Relaxed structures from a DFT study of a 5-layer stack of BN in Ab Bc Ab Bc Cb stacking; sites lettered from the bottom, anions in capitals

They can include metastable forms, forms that only their symmetry keeps from distorting, and reference structures, such as a clean host or a free molecule. Many lattices were held, and may come from another functional.

A free-standing sheet (5 B and 5 N atoms), relaxed in r2SCAN+rVV10:
10
Lattice="2.1632 -1.2489 0 2.1632 1.2489 0 0 0 27" pbc="T T F"
N 0 0 6.959
B 1.442 0 6.961
N 1.442 0 10.236
B 2.884 0 10.236
N 0 0 13.497
B 1.442 0 13.497
N 1.442 0 16.759
B 2.884 0 16.759
B 1.442 0 20.047
N 2.884 0 20.049

A free-standing sheet (5 B and 5 N atoms), relaxed in rev-vdW-DF2:
10
Lattice="2.1726 -1.2544 0 2.1726 1.2544 0 0 0 27" pbc="T T F"
N 0 0 6.966
B 1.448 0 6.967
N 1.448 0 10.238
B 2.897 0 10.238
N 0 0 13.496
B 1.448 0 13.496
N 1.448 0 16.755
B 2.897 0 16.756
B 1.448 0 20.043
N 2.897 0 20.045

A free-standing sheet (5 B and 5 N atoms), relaxed in optB86b-vdW:
10
Lattice="2.1739 -1.2551 0 2.1739 1.2551 0 0 0 27" pbc="T T F"
N 0 0 6.991
B 1.449 0 6.992
N 1.449 0 10.249
B 2.899 0 10.249
N 0 0 13.496
B 1.449 0 13.496
N 1.449 0 16.744
B 2.899 0 16.744
B 1.449 0 20.018
N 2.899 0 20.02

A free-standing sheet (5 B and 5 N atoms), relaxed in LDA:
10
Lattice="2.156 -1.2447 0 2.156 1.2447 0 0 0 27" pbc="T T F"
N 0 0 7.037
B 1.437 0 7.04
N 1.437 0 10.266
B 2.875 0 10.266
N 0 0 13.494
B 1.437 0 13.494
N 1.437 0 16.724
B 2.875 0 16.724
B 1.437 0 19.977
N 2.875 0 19.979
